Relaxed structures: P42/mnm RuO2(110) on P-6m2 NbN(10-10)

2 cells of RuO2(110) on 5 of NbN(10-10), with [001] along [1-21-6]; the film is strained by +4.9% and +2.7% in the plane and −1.5% along its normal. The learned potential PET-MAD placed the film on the substrate, for up to three pairs of terminations. DFT then relaxed up to 6 Å on each side of the interface, with the rest of the substrate held and the rest of the film rigid, and the same atoms of each slab alone.

The interface (25 N, 25 Nb, 32 O and 16 Ru atoms), relaxed in r2SCAN+rVV10:
98
Lattice="-5.7455 2.9481 0 -2.8728 -5.8961 0 0 0 38.4" pbc="T T F"
Nb -5.746 -2.95 7.257
Nb -2.873 -2.95 7.257
Nb -5.746 -0.002 7.257
Nb -2.873 -0.002 7.257
Nb 0 -0.002 7.257
N -4.311 -4.425 8.099
N -7.184 -1.477 8.099
N -4.311 -1.477 8.099
N -1.439 -1.477 8.099
N -4.311 1.471 8.099
Nb -2.874 -4.423 9.783
Nb -5.747 -1.475 9.783
Nb -2.874 -1.475 9.783
Nb -5.747 1.473 9.783
Nb -2.874 1.473 9.783
N -7.185 -2.949 10.644
N -4.312 -2.949 10.644
N -1.439 -2.949 10.644
N -4.312 -0.001 10.644
N -1.439 -0.001 10.644
Nb -5.745 -2.948 12.348
Nb -2.873 -2.948 12.348
Nb -5.745 0 12.348
Nb -2.873 0 12.348
Nb 0 0 12.348
N -4.309 -4.422 13.199
N -7.182 -1.474 13.199
N -4.309 -1.474 13.199
N -1.436 -1.474 13.199
N -4.309 1.474 13.199
Nb -5.742 -4.42 14.909
Nb -2.873 -4.424 14.909
Nb -5.746 -1.481 14.901
Nb -2.871 -1.474 14.912
Nb -5.741 1.479 14.901
N -7.182 -2.95 15.732
N -4.307 -2.92 15.75
N -1.442 -2.927 15.737
N -4.301 -0.02 15.737
N -1.433 -0.027 15.75
Nb -2.855 -2.95 17.507
Nb -5.737 0.005 17.512
Nb -2.873 0.003 17.509
Nb -5.743 -2.968 17.598
Nb -8.602 -2.929 17.587
N -4.3 -4.423 17.937
N -7.152 -1.433 17.948
N -4.316 1.431 17.955
N -1.419 -1.574 18.278
N -4.306 -1.374 18.28
O -2.847 -5.395 19.606
O -5.738 -3.452 19.613
O -3.365 -2.635 20.551
Ru -1.41 -2.166 20.562
O -6.318 -1.123 20.63
Ru -4.307 -0.785 20.562
O -2.351 -0.315 20.553
O -5.144 1.121 20.632
Ru -4.293 -4.424 20.673
Ru -7.168 -2.95 20.784
O -2.918 -5.16 21.884
O -5.669 -3.69 21.885
O -1.42 -2.212 22.498
O -4.293 -0.744 22.498
O -6.604 -1.81 23.746
Ru -2.856 -1.478 23.705
Ru -5.729 -0.004 23.703
O -4.855 1.802 23.746
Ru -2.859 -5.151 23.774
Ru -5.727 -3.701 23.774
O -3.722 -3.289 23.763
O -1.99 0.333 23.763
O -1.419 -2.215 24.934
O -4.291 -0.741 24.934
O -2.856 -5.163 25.661
O -5.728 -3.689 25.661
Ru -4.29 -4.424 26.847
Ru -7.163 -2.95 26.847
O -3.413 -2.603 26.855
Ru -1.417 -2.213 26.867
O -6.286 -1.129 26.855
Ru -4.29 -0.739 26.867
O -2.295 -0.351 26.853
O -5.168 1.123 26.853
O -2.856 -5.16 28.028
O -5.728 -3.686 28.028
O -1.417 -2.213 28.788
O -4.29 -0.739 28.788
Ru -2.852 -5.158 29.884
Ru -5.725 -3.684 29.884
O -3.741 -3.321 30.032
O -6.614 -1.847 30.032
O -1.963 0.375 30.031
O -4.836 1.849 30.031
Ru -2.855 -1.469 30.057
Ru -5.728 0.005 30.057
O -1.42 -2.206 31.091
O -4.293 -0.732 31.091

The strained slab of P42/mnm RuO2(110) alone (32 O and 16 Ru atoms), relaxed in r2SCAN+rVV10:
48
Lattice="-5.7455 2.9481 0 -2.8728 -5.8961 0 0 0 25.6" pbc="T T F"
O -2.835 -5.167 7.026
O -5.708 -3.694 7.026
Ru -4.272 -4.43 8.051
Ru -7.144 -2.956 8.051
O -3.38 -2.589 8.099
O -6.253 -1.115 8.099
O -2.29 -0.377 8.1
O -5.162 1.097 8.1
Ru -1.398 -2.22 8.233
Ru -4.271 -0.745 8.233
O -2.836 -5.168 9.329
O -5.709 -3.694 9.329
O -1.4 -2.222 10.079
O -4.272 -0.748 10.079
Ru -2.836 -5.171 11.234
Ru -5.709 -3.697 11.234
O -3.712 -3.304 11.237
O -6.584 -1.83 11.238
O -1.96 0.332 11.237
O -4.833 1.806 11.237
Ru -2.836 -1.486 11.252
Ru -5.709 -0.012 11.252
O -1.4 -2.223 12.436
O -4.272 -0.749 12.436
O -2.837 -5.172 13.163
O -5.709 -3.698 13.163
Ru -4.271 -4.433 14.349
Ru -7.144 -2.958 14.349
O -3.394 -2.611 14.357
Ru -1.398 -2.222 14.369
O -6.267 -1.138 14.357
Ru -4.271 -0.748 14.369
O -2.276 -0.359 14.356
O -5.149 1.115 14.356
O -2.836 -5.169 15.53
O -5.709 -3.695 15.53
O -1.398 -2.221 16.29
O -4.271 -0.747 16.29
Ru -2.833 -5.167 17.386
Ru -5.705 -3.693 17.386
O -3.722 -3.329 17.534
O -6.595 -1.855 17.534
O -1.944 0.367 17.533
O -4.817 1.841 17.533
Ru -2.836 -1.478 17.559
Ru -5.709 -0.004 17.559
O -1.401 -2.215 18.594
O -4.274 -0.741 18.594
